Relaxed crystal structures

WTeSe (Pnma), relaxed in r2SCAN:
{"group": "Pnma", "cell": {"a": 14.685, "b": 3.433, "c": 5.926}, "sites": [["W", "4c", 0.2497, 0.25, 0.5593], ["Se", "4c", 0.1417, 0.25, 0.8925], ["Te", "4c", 0.3777, 0.25, 0.8924]]}

WRe2Se4 (P-1), relaxed in r2SCAN:
{"group": "P-1", "cell": {"a": 6.71, "b": 6.741, "c": 6.74, "alpha": 93.35, "beta": 93.17, "gamma": 94.28}, "sites": [["W", "2i", 0.2387, 0.4126, 0.5461], ["Re", "2i", 0.5449, 0.2401, 0.4107], ["Re", "2i", 0.4146, 0.5509, 0.2403], ["Se", "2i", 0.373, 0.1204, 0.7259], ["Se", "2i", 0.7264, 0.3764, 0.1216], ["Se", "2i", 0.1298, 0.7339, 0.3743], ["Se", "2i", 0.2157, 0.217, 0.2104]]}

WAsSe (R-3m), relaxed in r2SCAN:
{"group": "R-3m", "cell": {"a": 3.416, "c": 36.604}, "sites": [["W", "6c", 0, 0, 0.2589], ["As", "6c", 0, 0, 0.0327], ["Se", "6c", 0, 0, 0.1189]]}

WAsSe (C2/m), relaxed in r2SCAN:
{"group": "C2/m", "cell": {"a": 12.461, "b": 3.346, "c": 6.076, "beta": 109.37}, "sites": [["W", "4i", 0.246, 0, 0.1964], ["As", "4i", 0.4015, 0, 1.0098], ["Se", "4i", 0.1335, 0, 0.4942]]}

WAsSe (Amm2), relaxed in r2SCAN:
{"group": "Amm2", "cell": {"a": 3.398, "b": 12.033, "c": 11.923}, "sites": [["W", "4e", 0.5, 0.224, 0.084], ["W", "4d", 0, 0.2415, 0.3333], ["As", "4d", 0, 0.1039, 0.9867], ["As", "4e", 0.5, 0.1036, 0.2575], ["Se", "4d", 0, 0.3641, 0.0124], ["Se", "4e", 0.5, 0.3655, 0.2422]]}

ScNb3WSe8 (P63/mmc), relaxed in r2SCAN:
{"group": "P6_3/mmc", "cell": {"a": 6.919, "c": 13.567}, "sites": [["Sc", "2a", 0, 0, 0], ["W", "2b", 0, 0, 0.25], ["Nb", "6h", 0.4935, 0.987, 0.25], ["Se", "4f", "1/3", "2/3", 0.1227], ["Se", "12k", 0.8332, 0.6664, 0.1295]]}

WMo4Te4Se6 (Cm), relaxed in r2SCAN:
{"group": "Cm", "cell": {"a": 29.546, "b": 3.422, "c": 10.676, "beta": 138.09}, "sites": [["W", "2a", 0, 0, 0], ["Mo", "2a", 0.6045, 0, -0.001], ["Mo", "2a", 0.2017, 0, -0.0014], ["Mo", "2a", 0.7992, 0, 0.0002], ["Mo", "2a", 0.3956, 0, 0.001], ["Te", "2a", 0.1378, 0, 0.2546], ["Te", "2a", 0.0003, 0, 0.7442], ["Te", "2a", 0.5328, 0, 0.2552], ["Te", "2a", 0.3955, 0, 0.7455], ["Se", "2a", 0.7316, 0, 0.228], ["Se", "2a", 0.6082, 0, 0.7692], ["Se", "2a", 0.3286, 0, 0.2293], ["Se", "2a", 0.2055, 0, 0.7702], ["Se", "2a", 0.9261, 0, 0.2312], ["Se", "2a", 0.8024, 0, 0.7708]]}

WMo4Te4Se6 (Cm), relaxed in PBEsol:
{"group": "Cm", "cell": {"a": 29.053, "b": 3.368, "c": 10.369, "beta": 138.82}, "sites": [["W", "2a", 0, 0, 0], ["Mo", "2a", 0.6039, 0, -0.0014], ["Mo", "2a", 0.2012, 0, -0.0024], ["Mo", "2a", 0.7992, 0, -0.0001], ["Mo", "2a", 0.396, 0, 0.0012], ["Te", "2a", 0.1412, 0, 0.2682], ["Te", "2a", 0.9964, 0, 0.7303], ["Te", "2a", 0.5366, 0, 0.2693], ["Te", "2a", 0.3919, 0, 0.7317], ["Se", "2a", 0.734, 0, 0.2386], ["Se", "2a", 0.6045, 0, 0.757], ["Se", "2a", 0.3314, 0, 0.2404], ["Se", "2a", 0.2025, 0, 0.7582], ["Se", "2a", 0.9294, 0, 0.2429], ["Se", "2a", 0.7998, 0, 0.7594]]}

KWSe2 (P-1), relaxed in r2SCAN:
{"group": "P-1", "cell": {"a": 7.087, "b": 7.275, "c": 8.252, "alpha": 103.24, "beta": 77.15, "gamma": 119.3}, "sites": [["W", "2i", 0.3041, 0.2948, 0.0005], ["W", "2i", 0.7458, 0.3108, -0.0029], ["Se", "2i", 0.3787, 0.6086, 0.2252], ["Se", "2i", 0.8919, 0.642, 0.1976], ["Se", "2i", 0.3894, 0.1027, 0.1781], ["Se", "2i", 0.8873, 0.1244, 0.1579], ["K", "1b", 0, 0, 0.5], ["K", "1f", 0.5, 0, 0.5], ["K", "1g", 0, 0.5, 0.5], ["K", "1h", 0.5, 0.5, 0.5]]}

WMo4As2Se8 (Imm2), relaxed in r2SCAN:
{"group": "Imm2", "cell": {"a": 3.347, "b": 14.831, "c": 28.935}, "sites": [["W", "4d", 0, 0.6835, 0.5347], ["Mo", "4d", 0, 0.1952, 0.1378], ["Mo", "4d", 0, 0.7292, 0.7364], ["Mo", "4d", 0, 0.2603, 0.3342], ["Mo", "4d", 0, 0.7938, 0.9319], ["As", "4d", 0, 0.0839, 0.9948], ["As", "4d", 0, 0.5836, 0.6058], ["Se", "4d", 0, 0.2981, 0.005], ["Se", "4d", 0, 0.7985, 0.5998], ["Se", "4d", 0, 0.1103, 0.2127], ["Se", "4d", 0, 0.3278, 0.1946], ["Se", "4d", 0, 0.6401, 0.8111], ["Se", "4d", 0, 0.8599, 0.7923], ["Se", "4d", 0, 0.1729, 0.409], ["Se", "4d", 0, 0.3905, 0.3902]]}

WMoAs2Se2 (Amm2), relaxed in r2SCAN:
{"group": "Amm2", "cell": {"a": 3.398, "b": 12.017, "c": 11.937}, "sites": [["W", "4e", 0.5, 0.2247, 0.084], ["Mo", "4d", 0, 0.2415, 0.3325], ["As", "4d", 0, 0.1041, 0.9868], ["As", "4e", 0.5, 0.1035, 0.2567], ["Se", "4d", 0, 0.3641, 0.0117], ["Se", "4e", 0.5, 0.3655, 0.242]]}
